Relaxed structures: Pnma Sb2S3(100) on I41/amd BaCu2O2(001)

3 cells of Sb2S3(100) on 4 of BaCu2O2(001), with [001] along [100]; the film is strained by +1.5% and −1.1% in the plane and +0.4% along its normal. The learned potential PET-MAD placed the film on the substrate, for up to three pairs of terminations. DFT then relaxed up to 6 Å on each side of the interface, with the rest of the substrate held and the rest of the film rigid, and the same atoms of each slab alone.

The interface (32 Ba, 64 Cu, 64 O, 72 S and 48 Sb atoms), relaxed in r2SCAN+rVV10:
280
Lattice="11.3854 0 0 0 11.3854 0 0 0 56" pbc="T T F"
O 5.657 0.018 7.028
O 11.35 0.018 7.028
Ba 2.846 5.625 6.992
Ba 8.539 5.625 6.992
O 5.657 5.711 7.028
O 11.35 5.711 7.028
Ba 2.846 11.318 6.992
Ba 8.539 11.318 6.992
Cu 5.679 1.821 7.057
Cu 11.372 1.821 7.057
Cu 5.679 7.514 7.057
Cu 11.372 7.514 7.057
O 2.84 2.892 7.408
O 8.533 2.892 7.408
O 2.84 8.584 7.408
O 8.533 8.584 7.408
Cu 1.48 2.893 8.601
Cu 4.196 2.895 8.607
Cu 7.173 2.893 8.601
Cu 9.888 2.895 8.607
Cu 1.48 8.586 8.601
Cu 4.196 8.588 8.607
Cu 7.173 8.586 8.601
Cu 9.888 8.588 8.607
Ba 5.687 0.007 9.631
Ba 11.38 0.007 9.631
Ba 5.687 5.7 9.631
Ba 11.38 5.7 9.631
O 2.843 0.006 9.71
O 8.535 0.006 9.71
O 5.687 2.953 9.668
O 11.38 2.953 9.668
O 2.843 5.698 9.71
O 8.535 5.698 9.71
O 5.687 8.646 9.668
O 11.38 8.646 9.668
Cu 2.845 1.444 10.868
Cu 8.538 1.444 10.868
Cu 2.845 4.246 10.855
Cu 8.537 4.246 10.855
Cu 2.845 7.136 10.868
Cu 8.538 7.136 10.868
Cu 2.845 9.939 10.855
Cu 8.537 9.939 10.855
O 2.846 2.846 12.068
O 8.539 2.846 12.068
O 2.846 8.539 12.068
O 8.539 8.539 12.068
Ba 0 2.846 12.171
Ba 5.693 2.846 12.171
Ba 0 8.539 12.171
Ba 5.693 8.539 12.171
O 0 0 12.275
O 5.693 0 12.275
O 0 5.693 12.275
O 5.693 5.693 12.275
Cu 1.423 0 13.425
Cu 4.269 0 13.425
Cu 7.116 0 13.425
Cu 9.962 0 13.425
Cu 1.423 5.693 13.425
Cu 4.269 5.693 13.425
Cu 7.116 5.693 13.425
Cu 9.962 5.693 13.425
O 2.846 0 14.575
O 8.539 0 14.575
O 2.846 5.693 14.575
O 8.539 5.693 14.575
Ba 2.846 2.846 14.678
Ba 8.539 2.846 14.678
Ba 2.846 8.539 14.678
Ba 8.539 8.539 14.678
O 0 2.846 14.782
O 5.693 2.846 14.782
O 0 8.539 14.782
O 5.693 8.539 14.782
Cu 0 1.423 15.932
Cu 5.693 1.423 15.932
Cu 0 4.269 15.932
Cu 5.693 4.269 15.932
Cu 0 7.116 15.932
Cu 5.693 7.116 15.932
Cu 0 9.962 15.932
Cu 5.693 9.962 15.932
O 0 0 17.081
O 5.693 0 17.081
O 0 5.693 17.081
O 5.693 5.693 17.081
Ba 2.846 0 17.185
Ba 8.539 0 17.185
Ba 2.846 5.693 17.185
Ba 8.539 5.693 17.185
O 2.846 2.846 17.289
O 8.539 2.846 17.289
O 2.846 8.539 17.289
O 8.539 8.539 17.289
Cu 1.423 2.846 18.438
Cu 4.269 2.846 18.438
Cu 7.116 2.846 18.438
Cu 9.962 2.846 18.438
Cu 1.423 8.539 18.438
Cu 4.269 8.539 18.438
Cu 7.116 8.539 18.438
Cu 9.962 8.539 18.438
O 0 2.846 19.588
O 5.693 2.846 19.588
O 0 8.539 19.588
O 5.693 8.539 19.588
Ba 0 0 19.692
Ba 5.693 0 19.692
Ba 0 5.693 19.692
Ba 5.693 5.693 19.692
O 2.846 0 19.795
O 8.539 0 19.795
O 2.846 5.693 19.795
O 8.539 5.693 19.795
Cu 2.833 1.41 20.982
Cu 8.527 1.409 20.977
Cu 2.832 4.292 21.001
Cu 8.529 4.303 21.007
Cu 2.857 7.088 21.012
Cu 8.56 7.081 21.023
Cu 2.859 9.981 20.996
Cu 8.557 9.984 21.002
O 2.802 2.842 22.134
O 8.537 2.844 22.109
O 2.879 8.544 22.147
Ba 5.69 8.526 22.142
O 8.577 8.542 22.138
O 5.609 0.021 22.228
Ba 0.033 2.826 22.191
O 5.505 5.676 22.171
O 0.032 5.776 22.19
O 0.041 11.351 22.226
Ba 5.605 2.815 22.286
Ba 0.084 8.518 22.302
Cu 7.055 5.657 23.089
Cu 9.839 5.708 23.095
Cu 7.119 0.028 23.26
Cu 9.929 0.002 23.261
Cu 4.111 5.621 23.331
Cu 4.182 0.007 23.378
Cu 1.416 5.738 23.385
Cu 1.453 11.369 23.374
O 8.43 5.667 24.216
O 8.534 0.14 24.364
O 2.797 0.04 24.548
O 0.012 3.374 24.59
O 2.786 5.759 24.554
O 5.777 9.086 24.569
O 5.171 3.294 24.673
Ba 8.639 2.88 24.785
Ba 3.274 8.408 24.943
Ba 8.261 8.359 24.906
O 0.49 8.543 24.931
Ba 2.687 2.882 24.971
Cu 11.341 10.479 25.034
Cu 11.071 5.039 25.223
Cu 5.804 10.695 25.397
Cu 5.837 3.067 26.336
S 10.187 6.336 26.736
S 5.816 0.858 26.872
Sb 0.431 8.169 26.93
S 10.238 10.096 26.975
S 6.291 7.388 27.236
S 10.15 2.364 27.476
Sb 0.522 0.556 27.846
S 7.195 3.924 27.82
Sb 0.357 4.298 27.883
Sb 7.476 11.191 28.39
Sb 7.661 6.292 28.769
S 2.242 2.551 28.896
S 2.566 6.275 28.946
S 2.527 10.134 28.949
Sb 8.171 2.433 29.596
Sb 4.293 8.118 29.688
Sb 4.341 0.671 29.83
Sb 4.467 4.363 29.8
S 11.123 8.186 29.93
S 11.018 0.461 30.103
S 10.909 4.576 30.132
S 6.144 10.391 30.402
S 5.957 6.212 30.724
S 5.97 2.53 30.944
Sb 1.147 6.421 31.045
Sb 1.16 9.939 31.078
Sb 1.402 2.493 31.287
S 3.106 0.66 31.935
S 3.153 4.325 31.859
S 3.225 8.213 31.858
S 8.805 2.498 32.849
S 8.805 6.293 32.849
S 8.805 10.088 32.849
Sb 7.046 0.603 33.51
Sb 7.046 4.398 33.51
Sb 7.046 8.193 33.51
S 0.247 0.596 33.76
S 0.247 4.391 33.76
S 0.247 8.186 33.76
S 5.268 2.499 34.627
S 5.268 6.294 34.627
S 5.268 10.089 34.627
Sb 10.343 2.494 34.851
Sb 10.343 6.289 34.851
Sb 10.343 10.084 34.851
Sb 2.952 0.599 35.554
Sb 2.952 4.394 35.554
Sb 2.952 8.189 35.554
S 8.032 0.596 35.765
S 8.032 4.391 35.765
S 8.032 8.186 35.765
S 1.681 2.497 36.653
S 1.681 6.292 36.653
S 1.681 10.087 36.653
Sb 6.242 2.497 36.891
Sb 6.242 6.292 36.891
Sb 6.242 10.087 36.891
S 4.493 0.598 37.557
S 4.493 4.393 37.557
S 4.493 8.188 37.557
S 10.193 2.492 38.595
S 10.193 6.287 38.595
S 10.193 10.082 38.595
Sb 0.565 0.593 39.264
Sb 0.565 4.388 39.264
Sb 0.565 8.183 39.264
S 7.375 0.599 39.501
S 7.375 4.394 39.501
S 7.375 8.189 39.501
S 2.352 2.49 40.372
S 2.352 6.285 40.372
S 2.352 10.08 40.372
Sb 8.657 2.496 40.598
Sb 8.657 6.291 40.598
Sb 8.657 10.086 40.598
Sb 4.664 0.595 41.289
Sb 4.664 4.39 41.289
Sb 4.664 8.186 41.289
S 10.959 0.598 41.519
S 10.959 4.393 41.519
S 10.959 8.188 41.519
S 5.94 2.492 42.381
S 5.94 6.287 42.381
S 5.94 10.082 42.381
Sb 1.363 2.493 42.624
Sb 1.363 6.288 42.624
Sb 1.363 10.083 42.624
S 3.122 0.597 43.288
S 3.122 4.392 43.288
S 3.122 8.187 43.288
S 8.891 2.493 44.279
S 8.891 6.288 44.279
S 8.891 10.083 44.279
Sb 7.094 0.597 44.959
Sb 7.094 4.392 44.959
Sb 7.094 8.187 44.959
S 0.321 0.595 45.299
S 0.321 4.39 45.299
S 0.321 8.185 45.299
S 5.356 2.5 46.043
S 5.356 6.295 46.043
S 5.356 10.091 46.043
Sb 10.326 2.493 46.318
Sb 10.326 6.288 46.318
Sb 10.326 10.083 46.318
Sb 2.783 0.599 47.091
Sb 2.783 4.394 47.091
Sb 2.783 8.189 47.091
S 8.118 0.597 47.195
S 8.118 4.392 47.195
S 8.118 8.187 47.195
S 1.652 2.497 48.282
Sb 6.228 2.494 48.318
S 1.652 6.292 48.282
Sb 6.228 6.289 48.318
S 1.652 10.087 48.282
Sb 6.228 10.084 48.318
S 4.548 0.596 48.998
S 4.548 4.391 48.998
S 4.548 8.186 48.998

The strained slab of Pnma Sb2S3(100) alone (72 S and 48 Sb atoms), relaxed in r2SCAN+rVV10:
120
Lattice="11.3854 0 0 0 11.3854 0 0 0 35.84" pbc="T T F"
S 10.141 2.513 6.985
S 10.141 6.309 6.984
S 10.141 10.104 6.985
Sb 0.444 0.617 7.674
S 7.249 0.616 7.727
Sb 0.444 4.412 7.674
S 7.249 4.411 7.727
Sb 0.444 8.207 7.674
S 7.249 8.206 7.727
S 2.312 2.513 8.789
S 2.312 6.308 8.789
S 2.312 10.103 8.789
Sb 8.411 2.514 8.889
Sb 8.411 6.309 8.889
Sb 8.411 10.104 8.889
Sb 4.58 0.615 9.675
Sb 4.58 4.41 9.675
Sb 4.58 8.206 9.675
S 10.946 0.615 9.941
S 10.946 4.41 9.941
S 10.946 8.205 9.941
S 5.925 2.513 10.707
S 5.925 6.308 10.707
S 5.925 10.103 10.707
Sb 1.313 2.515 11.034
Sb 1.313 6.31 11.034
Sb 1.313 10.105 11.034
S 3.115 0.615 11.698
S 3.115 4.41 11.697
S 3.115 8.205 11.698
S 8.74 2.513 12.701
S 8.74 6.308 12.701
S 8.74 10.103 12.701
Sb 6.981 0.618 13.361
Sb 6.981 4.413 13.361
Sb 6.981 8.208 13.361
S 0.182 0.611 13.612
S 0.182 4.406 13.612
S 0.182 8.201 13.612
S 5.203 2.513 14.479
S 5.203 6.309 14.479
S 5.203 10.104 14.479
Sb 10.278 2.509 14.703
Sb 10.278 6.304 14.703
Sb 10.278 10.099 14.703
Sb 2.887 0.613 15.406
Sb 2.887 4.409 15.406
Sb 2.887 8.204 15.406
S 7.967 0.611 15.617
S 7.967 4.406 15.617
S 7.967 8.201 15.617
S 1.616 2.512 16.505
S 1.616 6.307 16.505
S 1.616 10.102 16.505
Sb 6.177 2.512 16.743
Sb 6.177 6.307 16.743
Sb 6.177 10.102 16.743
S 4.428 0.612 17.409
S 4.428 4.407 17.409
S 4.428 8.203 17.409
S 10.127 2.507 18.447
S 10.127 6.302 18.447
S 10.127 10.097 18.447
Sb 0.5 0.607 19.116
Sb 0.5 4.402 19.116
Sb 0.5 8.198 19.116
S 7.31 0.614 19.353
S 7.31 4.409 19.353
S 7.31 8.204 19.353
S 2.287 2.505 20.224
S 2.287 6.3 20.224
S 2.287 10.095 20.224
Sb 8.592 2.51 20.45
Sb 8.592 6.306 20.45
Sb 8.592 10.101 20.45
Sb 4.599 0.61 21.141
Sb 4.599 4.405 21.141
Sb 4.599 8.2 21.141
S 10.894 0.612 21.371
S 10.894 4.407 21.371
S 10.894 8.203 21.371
S 5.875 2.507 22.233
S 5.875 6.302 22.233
S 5.875 10.097 22.233
Sb 1.297 2.507 22.477
Sb 1.297 6.303 22.477
Sb 1.297 10.098 22.477
S 3.057 0.612 23.14
S 3.057 4.407 23.14
S 3.057 8.202 23.14
S 8.826 2.508 24.131
S 8.826 6.303 24.131
S 8.826 10.098 24.131
Sb 7.029 0.612 24.811
Sb 7.029 4.407 24.811
Sb 7.029 8.202 24.811
S 0.255 0.609 25.151
S 0.255 4.404 25.151
S 0.255 8.2 25.151
S 5.29 2.515 25.895
S 5.29 6.31 25.895
S 5.29 10.105 25.895
Sb 10.261 2.508 26.17
Sb 10.261 6.303 26.17
Sb 10.261 10.098 26.17
Sb 2.718 0.614 26.944
Sb 2.718 4.409 26.944
Sb 2.718 8.204 26.944
S 8.053 0.611 27.047
S 8.053 4.407 27.047
S 8.053 8.202 27.047
S 1.587 2.512 28.134
S 1.587 6.307 28.134
S 1.587 10.102 28.134
Sb 6.163 2.508 28.17
Sb 6.163 6.303 28.17
Sb 6.163 10.098 28.17
S 4.483 0.61 28.85
S 4.483 4.405 28.85
S 4.483 8.2 28.85
